Relaxed structures: SnS2

Biaxial strain was applied to SnS2 in the (10-10) plane. Positive strain is tensile. The atoms and the rest of the lattice relaxed, so that the only stress is the imposed one.

SnS2 (R-3m), +0.5% biaxial strain in the (10-10) plane, relaxed in r2SCAN+D3(BJ) (VASP):
{"group": "C2/m", "cell": {"a": 6.326, "b": 3.677, "c": 18.044, "beta": 96.68}, "sites": [["S", "4i", 0.1393, 0, 0.415], ["S", "4i", 0.1395, 0.5, 0.9185], ["S", "4i", 0.2479, 0, 0.748], ["Sn", "2a", 0, 0, 0], ["Sn", "4i", 0.0542, 0.5, 0.6665]]}

SnS2 (R-3m), +0.5% biaxial strain in the (10-10) plane, relaxed in rev-vdW-DF2 (VASP):
{"group": "C2/m", "cell": {"a": 6.374, "b": 3.705, "c": 17.826, "beta": 96.8}, "sites": [["S", "4i", 0.1388, 0.5, 0.9162], ["S", "4i", 0.1396, 0, 0.4179], ["S", "4i", 0.2489, 0, 0.7496], ["Sn", "2a", 0, 0, 0], ["Sn", "4i", 0.0546, 0.5, 0.6658]]}

SnS2 (R-3m), +1% biaxial strain in the (10-10) plane, relaxed in r2SCAN+D3(BJ) (VASP):
{"group": "C2/m", "cell": {"a": 6.315, "b": 3.695, "c": 18.129, "beta": 96.55}, "sites": [["S", "4i", 0.1394, 0, 0.4146], ["S", "4i", 0.14, 0.5, 0.919], ["S", "4i", 0.2467, 0, 0.7474], ["Sn", "2a", 0, 0, 0], ["Sn", "4i", 0.0536, 0.5, 0.6664]]}

SnS2 (R-3m), +1% biaxial strain in the (10-10) plane, relaxed in rev-vdW-DF2 (VASP):
{"group": "C2/m", "cell": {"a": 6.362, "b": 3.723, "c": 17.91, "beta": 96.69}, "sites": [["S", "4i", 0.1391, 0.5, 0.9167], ["S", "4i", 0.1402, 0, 0.4173], ["S", "4i", 0.2473, 0, 0.7492], ["Sn", "2a", 0, 0, 0], ["Sn", "4i", 0.0535, 0.5, 0.6659]]}

SnS2 (R-3m), +1.5% biaxial strain in the (10-10) plane, relaxed in r2SCAN+D3(BJ) (VASP):
{"group": "C2/m", "cell": {"a": 6.305, "b": 3.714, "c": 18.216, "beta": 96.47}, "sites": [["S", "4i", 0.1395, 0, 0.4141], ["S", "4i", 0.1403, 0.5, 0.9194], ["S", "4i", 0.246, 0, 0.747], ["Sn", "2a", 0, 0, 0], ["Sn", "4i", 0.0532, 0.5, 0.6665]]}

SnS2 (R-3m), +1.5% biaxial strain in the (10-10) plane, relaxed in rev-vdW-DF2 (VASP):
{"group": "C2/m", "cell": {"a": 6.351, "b": 3.742, "c": 17.995, "beta": 96.57}, "sites": [["S", "4i", 0.1395, 0.5, 0.9172], ["S", "4i", 0.1404, 0, 0.4166], ["S", "4i", 0.246, 0, 0.7489], ["Sn", "2a", 0, 0, 0], ["Sn", "4i", 0.0527, 0.5, 0.6661]]}

SnS2 (R-3m), +1.5% biaxial strain in the (10-10) plane, other dimensions held, relaxed in r2SCAN+D3(BJ) (VASP):
{"group": "C2/m", "cell": {"a": 6.337, "b": 3.714, "c": 18.223, "beta": 96.66}, "sites": [["S", "4i", 0.139, 0, 0.4138], ["S", "4i", 0.1399, 0.5, 0.9196], ["S", "4i", 0.2476, 0, 0.7469], ["Sn", "2a", 0, 0, 0], ["Sn", "4i", 0.0543, 0.5, 0.6666]]}

SnS2 (R-3m), +1.5% biaxial strain in the (10-10) plane, other dimensions held, relaxed in rev-vdW-DF2 (VASP):
{"group": "C2/m", "cell": {"a": 6.385, "b": 3.742, "c": 18.003, "beta": 96.79}, "sites": [["S", "4i", 0.1391, 0.5, 0.9174], ["S", "4i", 0.1399, 0, 0.4164], ["S", "4i", 0.248, 0, 0.7488], ["Sn", "2a", 0, 0, 0], ["Sn", "4i", 0.054, 0.5, 0.6661]]}
